Relaxed crystal structures

TlTe (Pm-3m), relaxed in r2SCAN+rVV10:
{"group": "Pm-3m", "cell": {"a": 3.934}, "sites": [["Tl", "1a", 0, 0, 0], ["Te", "1b", 0.5, 0.5, 0.5]]}

TlTe (Fm-3m), relaxed in r2SCAN+rVV10:
{"group": "Fm-3m", "cell": {"a": 6.332}, "sites": [["Tl", "4a", 0, 0, 0], ["Te", "4b", 0.5, 0.5, 0.5]]}

Th2SnTe (Fm-3m), relaxed in r2SCAN+rVV10:
{"group": "Fm-3m", "cell": {"a": 7.731}, "sites": [["Th", "8c", 0.25, 0.25, 0.25], ["Sn", "4a", 0, 0, 0], ["Te", "4b", 0.5, 0.5, 0.5]]}

YTe (Pm-3m), relaxed in PBEsol:
{"group": "Pm-3m", "cell": {"a": 3.729}, "sites": [["Y", "1a", 0, 0, 0], ["Te", "1b", 0.5, 0.5, 0.5]]}

LuTe (P63/mmc), relaxed in r2SCAN+rVV10:
{"group": "P6_3/mmc", "cell": {"a": 4.161, "c": 14.332}, "sites": [["Lu", "4f", "1/3", "2/3", 0.1195], ["Te", "2a", 0, 0, 0], ["Te", "2d", "1/3", "2/3", 0.75]]}
